Relaxed structures from a DFT study of interstitial H in amorphous InGaZnO4 of low density (5.24 g/cm³)

They can include metastable forms and reference structures, such as a clean host or a free molecule. Learned potentials proposed many of the starting structures, and made any amorphous part.

A periodic cell (Ga24HIn24O96Zn24, charge +1), relaxed in HSE06:
169
Lattice="13.4954 0 0 0 13.4954 0 0 0 13.4954" pbc="T T T"
O 9.965 9.549 0.047
Zn 11.752 1.72 0.082
O 9.771 1.545 0.185
O 4.698 11.101 0.176
O 4.51 0.965 0.316
Ga 6.013 7.731 0.322
In 8.923 13.165 0.304
O 1.941 12.566 0.44
O 12.971 0.221 0.636
O 12.784 10.37 0.57
Ga 0.737 5.938 0.698
O 2.526 6.299 0.695
O 2.023 9.553 0.715
O 6.038 5.925 0.776
Zn 8.502 2.778 0.853
O 0.634 4.108 0.945
Ga 11.064 10.518 1.09
O 10.598 12.265 1.098
Zn 2.186 2.924 1.187
Zn 8.905 8.325 1.207
Zn 3.041 11.08 1.233
In 5.816 12.504 1.153
O 4.649 8.028 1.546
Zn 0.374 9.122 1.539
O 3.797 3.7 1.692
In 4.201 5.72 1.835
O 13.41 7.111 1.839
Zn 1.047 0.034 1.906
O 7.812 12.434 1.87
O 11.863 2.092 2.103
O 10.207 7.493 2.337
Zn 13.132 3.491 2.43
In 11.645 13.489 2.368
In 4.483 1.896 2.46
O 2.099 1.49 2.647
Zn 11.65 6.367 2.609
O 8.828 3.208 2.662
O 5.051 13.478 2.847
O 8.485 9.387 2.936
O 6.066 10.821 2.91
O 11.513 4.502 2.961
Zn 4.863 9.258 3.011
O 11.232 10.2 2.956
O 6.039 3.099 3.122
Ga 7.893 11.093 3.131
O 13.278 12.544 3.207
Ga 10.502 2.724 3.257
O 3.403 10.763 3.268
O 10.133 0.811 3.512
O 0.43 9.55 3.503
Ga 10.107 8.839 3.574
O 4.33 5.807 3.842
Zn 0.547 7.489 3.848
Ga 12.75 10.895 3.84
Ga 7.608 2.867 3.982
O 0.384 3.556 4.25
In 4.861 11.973 4.223
O 2.271 7.838 4.411
Zn 2.19 9.785 4.443
O 12.507 6.575 4.53
O 8.925 11.81 4.498
In 1.837 2.228 4.588
Ga 8.968 0.134 4.734
O 3.879 2.556 4.729
In 5.172 4.225 4.765
O 5.063 8.595 4.901
In 12.149 4.457 5.004
O 7.723 1.407 5.115
O 10.547 3.116 5.076
O 10.376 8.419 5.312
O 7.169 4.022 5.405
In 3.789 7.023 5.471
O 6.321 11.149 5.631
O 12.265 11.09 5.597
Zn 10.421 11.6 5.882
Ga 6.236 9.369 6.013
O 4.335 12.96 6
Zn 4.206 1.396 6.249
O 2.07 1.058 6.291
O 2.115 10.631 6.285
In 11.932 7.313 6.397
O 9.93 13.479 6.361
O 4.656 5.378 6.501
Zn 10.53 1.863 6.573
O 7.612 8.396 6.754
Ga 9.37 8.813 6.789
Zn 2.517 12.559 6.803
O 12.086 5.257 6.926
O 0.018 8.482 6.966
O 12.329 2.245 7.067
In 7.34 2.836 7.055
In 0.09 10.648 7.165
O 3.03 7.758 7.344
O 9.677 10.524 7.343
In 5.709 11.977 7.419
O 5.417 2.092 7.571
In 0.584 1.321 7.739
O 5.52 9.665 7.795
In 3.415 9.772 7.842
O 1.003 3.459 7.911
Ga 12.714 3.86 7.909
O 10.546 7.858 7.868
O 0.836 12.629 7.892
O 8.986 2.062 8.004
Ga 1.333 7.806 8.046
Zn 8.844 13.463 8.013
Ga 5.147 5.184 8.229
O 3.789 11.832 8.377
O 6.966 13.208 8.361
O 6.862 4.422 8.526
Zn 6.789 8.179 8.554
O 12.368 10.927 8.829
O 1.651 9.437 8.985
Ga 10.554 10.805 8.951
Zn 1.865 4.674 9.064
O 0.835 6.397 9.088
O 5.733 6.702 9.232
O 3.799 4.559 9.277
O 9.953 12.495 9.29
In 5.697 1.197 9.406
O 8.401 7.221 9.489
O 11.989 3.733 9.593
O 13.347 1.047 9.658
Ga 10.146 7.826 9.659
Ga 7.561 5.607 9.78
In 0.083 12.442 9.906
Zn 8.894 2.317 9.982
O 9.936 9.564 10.242
Ga 3.695 12.136 10.229
Zn 10.971 5.048 10.411
Ga 12.142 2.097 10.502
O 9.126 4.383 10.469
O 11.465 6.851 10.544
O 5.26 13.013 10.62
O 10.446 1.416 10.703
O 7.248 1.644 10.67
Ga 1.864 9.739 10.832
O 3.615 10.374 10.83
O 2.331 13.188 10.791
O 4.439 2.137 11.006
Ga 3.626 3.779 10.983
O 1.802 4.096 10.99
In 0.114 6.852 10.956
Ga 10.432 13.073 10.96
Zn 5.165 6.578 11.076
O 6.896 10.482 11.239
O 0.688 11.007 11.302
Zn 7.045 12.418 11.261
H 8.766 4.466 11.364
O 7.048 5.713 11.535
O 12.137 12.712 11.475
O 1.633 8.101 11.633
O 9.097 12.187 11.908
In 8.706 9.956 11.998
O 4.537 4.947 12.065
Zn 5.188 10.132 12.057
O 12.522 2.8 12.164
O 4.859 8.066 12.305
In 5.972 1.611 12.404
Ga 0.665 3.631 12.393
O 0.021 5.581 12.511
In 2.844 0.525 12.599
Ga 6.211 4.772 12.87
O 1.791 2.228 12.963
In 13.48 11.993 13.022
O 6.939 13.38 13.03
O 6.974 3.196 13.314
In 3.034 8.089 13.352
O 7.559 8.493 13.4

A periodic cell (Ga24HIn24O96Zn24, charge -1), relaxed in r2SCAN:
169
Lattice="13.4954 0 0 0 13.4954 0 0 0 13.4954" pbc="T T T"
O 10.022 9.57 0.02
O 9.849 1.564 0.147
Zn 11.82 1.697 0.053
O 4.736 11.151 0.183
In 8.962 13.192 0.324
O 4.558 1.062 0.365
Ga 6.029 7.807 0.361
O 2.038 12.607 0.38
O 13.064 0.238 0.613
O 12.845 10.392 0.576
Zn 8.596 2.848 0.717
Ga 0.759 5.994 0.688
O 2.542 6.362 0.728
O 2.015 9.629 0.687
O 0.665 4.147 0.902
O 6.074 6 0.854
Zn 2.269 3.023 1.122
Ga 11.116 10.539 1.067
O 10.669 12.295 1.056
Zn 8.961 8.34 1.185
Zn 3.095 11.097 1.247
In 5.836 12.565 1.151
O 4.661 8.08 1.618
Zn 0.415 9.129 1.565
Zn 1.152 0.028 1.865
In 4.22 5.836 1.919
O 13.427 7.137 1.855
O 7.839 12.393 1.862
O 3.679 3.824 2.005
O 11.942 2.102 2.084
O 10.284 7.546 2.313
In 11.757 13.479 2.343
Zn 13.118 3.589 2.36
In 4.442 1.885 2.488
O 2.143 1.523 2.56
O 8.86 3.18 2.566
Zn 11.686 6.383 2.609
O 11.476 4.52 2.93
O 8.549 9.39 2.896
O 11.292 10.263 2.945
O 5.076 13.466 2.861
O 6.036 3.084 3.047
Zn 4.88 9.221 3.123
O 6.113 10.774 3.06
Ga 7.927 11.071 3.142
Ga 10.53 2.707 3.191
O 3.399 10.724 3.23
O 13.398 12.527 3.169
O 10.172 0.775 3.409
O 0.469 9.502 3.531
Ga 10.174 8.89 3.559
Ga 12.839 10.896 3.842
Ga 7.62 2.82 3.858
O 4.703 5.956 3.885
Zn 0.594 7.436 3.883
O 0.417 3.763 4.143
In 4.836 11.935 4.241
O 2.37 7.739 4.288
In 1.787 2.342 4.45
O 12.499 6.588 4.519
Zn 2.252 9.707 4.457
O 8.968 11.748 4.527
Ga 9.071 0.076 4.675
O 3.855 2.58 4.776
In 5.228 4.197 4.762
O 7.728 1.278 4.912
O 10.552 3.076 5.011
In 12.134 4.45 5.01
O 4.983 8.762 5.059
O 10.432 8.53 5.311
O 7.222 3.842 5.383
In 3.871 7.005 5.505
O 12.345 11.126 5.591
O 4.045 13.041 5.754
O 6.141 11.305 5.942
Zn 10.521 11.623 5.889
O 1.798 1.074 6.052
Ga 6.186 9.506 6.23
O 10.039 0.024 6.298
Zn 3.81 1.48 6.323
O 2.117 10.535 6.27
In 11.894 7.341 6.392
O 4.552 5.225 6.507
Zn 10.652 1.915 6.584
O 7.662 8.465 6.652
In 7.484 2.352 6.832
Ga 9.382 8.927 6.778
Zn 2.476 12.485 6.754
O 12.068 5.303 6.925
O 12.429 2.426 6.973
O 13.482 8.487 6.966
In 0.152 10.638 7.188
O 2.95 7.673 7.28
O 9.735 10.62 7.362
In 5.445 12.66 7.384
In 0.633 1.397 7.701
O 7.058 0.399 7.794
O 1.116 3.537 7.897
Ga 12.835 3.987 7.933
O 10.492 7.901 7.868
In 3.503 9.631 7.873
O 0.895 12.671 7.88
Zn 8.97 0.071 8.013
O 4.219 0.893 8.03
O 9.217 2.131 7.967
Ga 1.298 7.782 8.032
O 5.516 9.189 7.951
Ga 5.225 4.776 8.147
O 6.135 3.17 8.169
O 3.794 11.663 8.291
Zn 6.842 7.851 8.423
O 6.542 5.952 8.683
O 12.414 11.027 8.82
O 0.803 6.35 9.041
O 1.648 9.412 8.969
Ga 10.608 10.909 8.971
Zn 2.002 4.746 9.053
O 9.959 12.587 9.301
In 5.593 1.525 9.409
O 3.882 4.437 9.362
O 13.337 1.127 9.6
O 12.12 3.871 9.624
Ga 10.195 7.963 9.688
O 8.424 7.478 9.76
Zn 8.854 2.508 9.943
H 4.095 7.255 9.854
In 0.157 12.531 9.899
Ga 7.778 5.76 10.061
Ga 3.776 12.174 10.102
O 9.063 4.473 10.176
Zn 10.815 5.116 10.177
O 10.07 9.704 10.295
O 5.43 12.979 10.275
Ga 12.144 2.199 10.468
O 11.486 6.88 10.466
O 10.439 1.539 10.66
O 7.266 1.653 10.678
O 2.404 13.206 10.743
Ga 1.895 9.754 10.806
O 3.626 10.441 10.837
In 0.106 6.841 10.922
O 1.773 4.215 10.986
Zn 4.906 6.627 11.005
Ga 10.456 13.202 10.97
Ga 3.571 3.79 11.118
O 4.382 2.119 11.177
O 6.915 10.616 11.328
O 0.698 11.027 11.258
Zn 7.067 12.549 11.259
O 6.743 5.976 11.534
O 12.174 12.808 11.467
O 1.587 8.14 11.648
O 9.126 12.284 11.899
In 8.719 10.005 11.994
Zn 5.196 10.161 12.039
O 12.575 2.785 12.165
O 4.439 4.931 12.246
Ga 0.655 3.71 12.384
O 4.882 8.173 12.403
In 2.937 0.605 12.535
In 6.053 1.735 12.454
O 13.484 5.636 12.533
O 1.909 2.351 12.895
Ga 6.175 4.903 12.901
In 0.062 12 12.994
O 6.968 13.468 13.056
O 7.043 3.354 13.286
In 3.034 8.148 13.336
O 7.595 8.546 13.427

A periodic cell (Ga24HIn24O96Zn24, charge -1), relaxed in HSE06:
169
Lattice="13.4954 0 0 0 13.4954 0 0 0 13.4954" pbc="T T T"
Zn 11.802 1.712 0.041
O 10.03 9.557 0.006
O 9.828 1.551 0.156
O 4.743 11.173 0.202
O 4.577 1.047 0.345
In 8.949 13.184 0.308
Ga 6.034 7.794 0.376
O 2.013 12.612 0.396
O 13.021 0.225 0.603
O 12.831 10.41 0.551
Zn 8.598 2.86 0.727
Ga 0.773 5.988 0.68
O 2.553 6.359 0.748
O 2.031 9.622 0.704
O 0.668 4.148 0.9
O 6.074 5.987 0.858
Zn 2.253 3.002 1.133
Ga 11.108 10.535 1.062
O 10.615 12.275 1.105
In 5.814 12.628 1.114
Zn 8.965 8.333 1.179
Zn 3.096 11.103 1.258
Zn 0.406 9.154 1.548
O 4.68 8.064 1.637
O 13.431 7.14 1.83
O 7.797 12.402 1.826
Zn 1.117 0.041 1.866
O 3.729 3.791 1.913
In 4.234 5.808 1.914
O 11.928 2.109 2.069
O 10.245 7.513 2.333
In 11.725 13.492 2.328
Zn 13.122 3.578 2.358
In 4.45 1.896 2.496
O 2.129 1.528 2.581
O 8.864 3.206 2.576
Zn 11.69 6.395 2.586
O 5.06 13.476 2.849
O 11.493 4.531 2.914
O 8.569 9.422 2.867
O 11.306 10.215 2.928
O 6.028 3.086 3.088
Zn 4.898 9.225 3.136
O 6.127 10.772 3.116
Ga 7.925 11.092 3.117
Ga 10.536 2.727 3.19
O 3.415 10.732 3.249
O 13.348 12.54 3.163
O 10.178 0.803 3.417
O 0.474 9.529 3.514
Ga 10.161 8.874 3.557
Ga 12.822 10.901 3.829
Ga 7.627 2.858 3.869
O 4.615 5.907 3.888
Zn 0.589 7.464 3.854
O 0.414 3.743 4.147
In 4.845 11.95 4.24
O 2.35 7.755 4.321
In 1.786 2.338 4.468
O 12.501 6.608 4.514
Zn 2.251 9.72 4.463
O 8.967 11.781 4.493
Ga 9.071 0.101 4.67
O 3.841 2.599 4.791
In 5.225 4.201 4.793
O 7.747 1.315 4.914
O 10.592 3.101 5.004
In 12.148 4.485 4.98
O 5.002 8.722 5.06
O 10.417 8.507 5.307
O 7.222 3.865 5.394
In 3.852 7.008 5.505
O 12.329 11.119 5.577
O 4.04 13.03 5.756
Zn 10.499 11.624 5.879
O 6.115 11.293 5.965
O 1.785 1.088 6.067
Ga 6.174 9.495 6.235
O 10.033 0.028 6.289
Zn 3.793 1.461 6.327
O 2.092 10.528 6.291
In 11.898 7.339 6.389
O 4.572 5.261 6.509
Zn 10.646 1.925 6.569
O 7.655 8.466 6.663
In 7.477 2.365 6.831
Ga 9.379 8.899 6.778
Zn 2.484 12.461 6.781
O 12.105 5.299 6.899
O 12.42 2.384 7.012
O 13.455 8.49 7.013
In 0.128 10.641 7.168
O 2.926 7.681 7.275
O 9.743 10.593 7.347
In 5.44 12.655 7.39
In 0.628 1.387 7.717
O 7.049 0.404 7.762
O 1.097 3.524 7.913
Ga 12.818 3.963 7.919
O 10.493 7.876 7.863
O 5.498 9.164 7.945
In 3.498 9.617 7.892
O 0.88 12.667 7.883
Zn 8.96 0.081 7.997
O 4.221 0.868 8.035
O 9.204 2.142 7.952
O 6.074 3.15 8.112
Ga 5.227 4.786 8.146
Ga 1.292 7.79 8.054
O 3.8 11.643 8.297
Zn 6.828 7.823 8.418
O 6.572 5.918 8.697
O 12.397 11.025 8.799
O 1.67 9.4 9
Ga 10.591 10.903 8.959
Zn 1.971 4.734 9.076
O 0.815 6.373 9.089
O 3.873 4.476 9.349
O 9.93 12.573 9.293
In 5.597 1.52 9.39
O 13.344 1.107 9.614
O 12.106 3.854 9.608
Ga 10.205 7.958 9.684
H 4.218 7.308 9.816
O 8.44 7.474 9.759
Zn 8.873 2.527 9.938
In 0.12 12.508 9.878
Ga 7.804 5.764 10.079
Ga 3.805 12.176 10.101
O 9.092 4.487 10.202
Zn 10.85 5.119 10.219
O 5.474 12.961 10.221
O 10.069 9.697 10.286
Ga 12.149 2.19 10.46
O 11.5 6.898 10.487
O 7.252 1.716 10.647
O 10.448 1.522 10.652
Ga 1.914 9.771 10.825
O 2.466 13.213 10.768
In 0.108 6.886 10.949
O 3.639 10.455 10.856
O 1.804 4.164 11.002
Zn 4.944 6.648 11.021
Ga 10.447 13.188 10.954
Ga 3.61 3.804 11.088
O 4.411 2.139 11.161
O 0.722 11.062 11.252
Zn 7.065 12.511 11.255
O 6.927 10.588 11.353
O 12.158 12.777 11.448
O 6.79 5.986 11.56
O 1.586 8.169 11.681
O 9.134 12.271 11.902
In 8.729 9.985 11.991
Zn 5.199 10.157 12.067
O 12.572 2.795 12.152
O 4.473 4.947 12.212
In 6.065 1.747 12.423
Ga 0.671 3.684 12.384
O 4.872 8.172 12.435
O 0.029 5.635 12.518
In 2.936 0.593 12.556
O 1.862 2.292 12.928
Ga 6.193 4.904 12.899
In 0.055 12.011 12.982
O 6.971 13.483 13.017
O 7.038 3.347 13.292
In 3.04 8.141 13.372
O 7.594 8.528 13.428

A periodic cell (Ga24HIn24O96Zn24, charge -1), relaxed in r2SCAN:
169
Lattice="13.4954 0 0 0 13.4954 0 0 0 13.4954" pbc="T T T"
O 9.976 9.533 0.032
Zn 11.723 1.698 0.084
O 9.757 1.538 0.204
O 4.661 11.098 0.198
Ga 6.007 7.724 0.309
In 8.896 13.152 0.296
O 4.512 0.935 0.351
O 1.947 12.567 0.416
O 12.966 0.213 0.626
O 12.794 10.352 0.587
Ga 0.726 5.951 0.72
O 2.516 6.3 0.724
O 2.009 9.559 0.725
O 6.071 5.933 0.814
Zn 8.496 2.786 0.856
O 0.642 4.106 0.95
Ga 11.065 10.507 1.083
O 10.593 12.256 1.068
Zn 2.193 2.906 1.17
Zn 8.905 8.32 1.2
In 5.782 12.509 1.187
Zn 3.021 11.087 1.267
O 4.641 8.038 1.544
Zn 0.377 9.105 1.569
O 3.796 3.692 1.672
Zn 1.052 0.036 1.877
In 4.217 5.714 1.857
O 13.398 7.118 1.871
O 7.801 12.467 1.903
O 11.871 2.086 2.1
O 10.223 7.519 2.331
Zn 13.131 3.491 2.423
In 11.647 13.468 2.363
In 4.492 1.913 2.509
O 2.074 1.487 2.625
Zn 11.644 6.369 2.631
O 8.825 3.21 2.672
O 8.483 9.403 2.912
O 6.048 10.839 2.922
O 5.034 13.483 2.899
O 11.513 4.502 2.96
Zn 4.846 9.271 3.009
O 11.236 10.231 2.958
O 6.046 3.149 3.14
Ga 7.876 11.103 3.15
O 13.306 12.541 3.194
Ga 10.5 2.708 3.252
O 3.388 10.792 3.279
O 10.136 0.793 3.504
O 0.427 9.537 3.527
Ga 10.106 8.871 3.571
O 4.349 5.767 3.871
Zn 0.557 7.473 3.887
Ga 12.765 10.901 3.853
Ga 7.608 2.859 4.01
O 0.395 3.579 4.231
O 2.31 7.826 4.328
In 4.862 11.985 4.306
Zn 2.204 9.771 4.449
O 12.503 6.571 4.535
O 8.937 11.784 4.514
In 1.815 2.205 4.579
Ga 8.982 0.115 4.747
O 3.865 2.521 4.699
In 5.177 4.19 4.863
O 5.053 8.592 4.861
In 12.153 4.438 5.025
O 7.686 1.34 5.056
O 10.547 3.101 5.068
O 10.377 8.441 5.302
O 7.168 3.913 5.508
In 3.8 7.006 5.48
O 12.28 11.121 5.605
O 6.273 11.138 5.691
Zn 10.442 11.627 5.911
Ga 6.193 9.348 6.05
O 4.395 13.026 6.083
O 2.044 1.021 6.271
Zn 4.145 1.432 6.315
O 2.12 10.629 6.266
O 9.944 0.001 6.374
In 11.895 7.314 6.403
Zn 10.526 1.916 6.621
O 4.633 5.349 6.551
O 7.61 8.336 6.691
Ga 9.335 8.826 6.773
Zn 2.592 12.533 6.845
O 12.096 5.264 6.942
O 13.475 8.498 6.959
O 12.352 2.292 7.052
In 7.263 2.582 7.107
In 0.105 10.655 7.183
O 2.927 7.718 7.28
O 9.682 10.529 7.321
O 5.104 2.428 7.625
In 5.92 12.087 7.552
In 0.593 1.323 7.744
O 5.446 9.346 7.769
In 3.436 9.716 7.817
O 6.929 0.477 7.892
O 1.053 3.463 7.894
Ga 12.761 3.89 7.943
O 10.499 7.86 7.859
O 0.877 12.62 7.913
O 9.11 2.143 8.016
Ga 1.28 7.79 8.042
Zn 8.847 0.095 8.069
Ga 5.147 5.05 8.286
O 3.836 11.769 8.343
Zn 6.741 7.948 8.481
O 6.834 4.298 8.656
H 7.077 11.428 8.702
O 12.33 10.962 8.827
Ga 10.508 10.807 8.949
O 1.631 9.435 8.968
Zn 1.877 4.674 9.083
O 0.799 6.366 9.073
O 5.508 6.675 9.171
O 9.893 12.508 9.28
In 5.588 1.424 9.405
O 3.768 4.479 9.359
O 8.346 7.113 9.481
Ga 10.067 7.782 9.646
O 13.335 1.057 9.666
O 12.151 3.808 9.669
Ga 7.748 5.374 9.912
In 0.087 12.445 9.914
Zn 8.88 2.44 10.02
O 9.881 9.545 10.221
Ga 3.729 12.123 10.169
O 9.19 4.323 10.36
Zn 10.878 5.039 10.351
O 5.302 13.058 10.439
Ga 12.13 2.133 10.507
O 11.443 6.848 10.5
O 10.44 1.43 10.694
O 7.216 1.66 10.677
O 2.348 13.17 10.748
Ga 1.865 9.719 10.817
O 3.61 10.379 10.844
Ga 10.419 13.094 10.945
O 1.744 4.167 11.044
Zn 5.164 6.562 11.024
In 0.065 6.813 10.95
O 4.343 2.123 11.12
Ga 3.565 3.806 11.094
Zn 7.012 12.438 11.224
O 6.85 10.518 11.333
O 0.675 10.979 11.298
O 6.968 5.768 11.537
O 12.117 12.689 11.475
O 1.622 8.077 11.62
O 9.081 12.196 11.887
In 8.682 9.957 11.995
Zn 5.15 10.116 12.091
O 12.503 2.775 12.201
O 4.503 4.962 12.155
O 4.853 8.055 12.298
In 5.982 1.619 12.435
Ga 0.615 3.651 12.428
In 2.871 0.54 12.557
O 13.445 5.604 12.563
O 1.779 2.228 12.944
Ga 6.227 4.789 12.882
In 13.485 11.975 13.018
O 6.908 13.345 13.02
In 3.023 8.085 13.345
O 6.926 3.198 13.4
O 7.557 8.503 13.41

A periodic cell (Ga24HIn24O96Zn24, charge -1), relaxed in HSE06:
169
Lattice="13.4954 0 0 0 13.4954 0 0 0 13.4954" pbc="T T T"
O 9.975 9.532 0.027
Zn 11.719 1.711 0.079
O 9.75 1.534 0.215
O 4.671 11.122 0.212
O 4.524 0.939 0.336
Ga 6.007 7.716 0.315
In 8.896 13.156 0.291
O 1.926 12.562 0.431
O 12.939 0.201 0.619
O 12.783 10.363 0.563
Ga 0.742 5.939 0.714
O 2.529 6.298 0.742
O 2.026 9.546 0.737
O 6.055 5.923 0.81
Zn 8.503 2.806 0.858
O 0.65 4.101 0.949
Ga 11.06 10.508 1.078
O 10.566 12.247 1.1
Zn 2.2 2.895 1.183
Zn 8.908 8.314 1.193
In 5.785 12.535 1.178
Zn 3.025 11.084 1.269
Zn 0.372 9.12 1.548
O 4.655 8.035 1.553
O 3.801 3.681 1.688
Zn 1.027 0.034 1.885
In 4.224 5.7 1.867
O 13.405 7.112 1.85
O 7.792 12.463 1.878
O 11.868 2.089 2.097
O 10.2 7.492 2.341
Zn 13.139 3.483 2.428
In 11.629 13.478 2.352
In 4.505 1.923 2.527
O 2.051 1.485 2.645
Zn 11.649 6.371 2.616
O 8.831 3.222 2.68
O 8.494 9.415 2.898
O 11.241 10.192 2.944
O 6.055 10.853 2.936
O 5.031 13.493 2.889
O 11.528 4.505 2.954
Zn 4.868 9.275 3.018
Ga 7.879 11.111 3.133
O 6.045 3.156 3.16
O 13.265 12.539 3.189
Ga 10.506 2.718 3.254
O 3.401 10.796 3.295
O 10.143 0.807 3.506
O 0.427 9.55 3.511
Ga 10.096 8.851 3.567
Ga 12.749 10.895 3.841
O 4.325 5.754 3.875
Zn 0.557 7.484 3.86
Ga 7.612 2.88 4.017
O 0.398 3.571 4.242
O 2.299 7.828 4.349
In 4.864 11.997 4.298
Zn 2.201 9.774 4.446
O 12.506 6.582 4.536
O 8.925 11.803 4.499
In 1.82 2.209 4.586
Ga 8.984 0.128 4.739
O 3.862 2.534 4.708
In 5.173 4.201 4.871
O 5.072 8.563 4.858
In 12.166 4.456 5.007
O 7.702 1.36 5.05
O 10.578 3.114 5.063
O 10.366 8.421 5.298
O 7.155 3.916 5.517
In 3.794 7.01 5.478
O 12.268 11.112 5.592
O 6.236 11.134 5.697
Zn 10.425 11.626 5.907
Ga 6.178 9.347 6.055
O 4.371 13.024 6.068
O 2.028 1.038 6.279
Zn 4.139 1.432 6.319
O 2.091 10.625 6.278
O 9.942 0.003 6.362
In 11.897 7.31 6.402
O 4.64 5.367 6.548
Zn 10.523 1.922 6.614
O 7.604 8.354 6.7
Ga 9.335 8.805 6.772
Zn 2.577 12.528 6.845
O 12.118 5.261 6.924
O 13.448 8.498 7.003
O 12.345 2.272 7.079
In 7.256 2.588 7.109
In 0.083 10.658 7.167
O 2.903 7.728 7.265
O 9.701 10.504 7.315
In 5.902 12.09 7.545
O 5.124 2.407 7.63
In 0.587 1.324 7.752
O 5.412 9.329 7.756
In 3.417 9.716 7.811
O 6.926 0.464 7.874
O 1.034 3.457 7.911
Ga 12.746 3.879 7.936
O 10.493 7.831 7.854
O 0.853 12.621 7.908
O 9.093 2.145 8.005
Zn 8.843 0.093 8.052
Ga 1.276 7.795 8.06
Ga 5.15 5.075 8.285
O 3.828 11.763 8.34
Zn 6.737 7.951 8.48
O 6.834 4.321 8.653
H 7.06 11.398 8.667
O 12.32 10.96 8.813
Ga 10.499 10.802 8.947
O 1.652 9.424 8.991
Zn 1.862 4.669 9.102
O 0.81 6.385 9.113
O 5.504 6.688 9.178
O 3.765 4.49 9.338
O 9.878 12.497 9.28
In 5.617 1.413 9.401
O 8.354 7.113 9.484
Ga 10.072 7.778 9.644
O 13.338 1.041 9.668
O 12.132 3.796 9.657
Ga 7.754 5.378 9.913
In 0.055 12.432 9.894
Zn 8.893 2.447 10.019
O 9.884 9.539 10.221
Ga 3.744 12.13 10.166
O 9.193 4.331 10.366
Zn 10.89 5.036 10.375
O 5.329 13.046 10.399
Ga 12.139 2.128 10.501
O 11.446 6.854 10.515
O 10.454 1.421 10.69
O 7.233 1.649 10.671
Ga 1.875 9.736 10.83
O 2.399 13.189 10.775
O 3.613 10.399 10.864
Ga 10.414 13.09 10.937
O 1.773 4.114 11.046
Zn 5.174 6.57 11.033
In 0.06 6.847 10.97
O 4.401 2.141 11.094
Ga 3.598 3.801 11.062
Zn 7.017 12.439 11.229
O 0.696 11.017 11.287
O 6.865 10.52 11.362
O 6.974 5.77 11.537
O 12.107 12.667 11.46
O 1.599 8.109 11.651
O 9.094 12.195 11.898
In 8.691 9.955 11.996
O 4.516 4.957 12.135
Zn 5.153 10.123 12.105
O 12.521 2.773 12.191
O 4.843 8.059 12.316
In 5.994 1.627 12.424
Ga 0.642 3.625 12.427
O 13.491 5.599 12.548
In 2.87 0.519 12.591
Ga 6.229 4.79 12.874
O 1.777 2.198 12.97
In 13.476 11.984 13.006
O 6.915 13.363 13.017
O 6.934 3.202 13.385
In 3.028 8.074 13.363
O 7.558 8.479 13.403
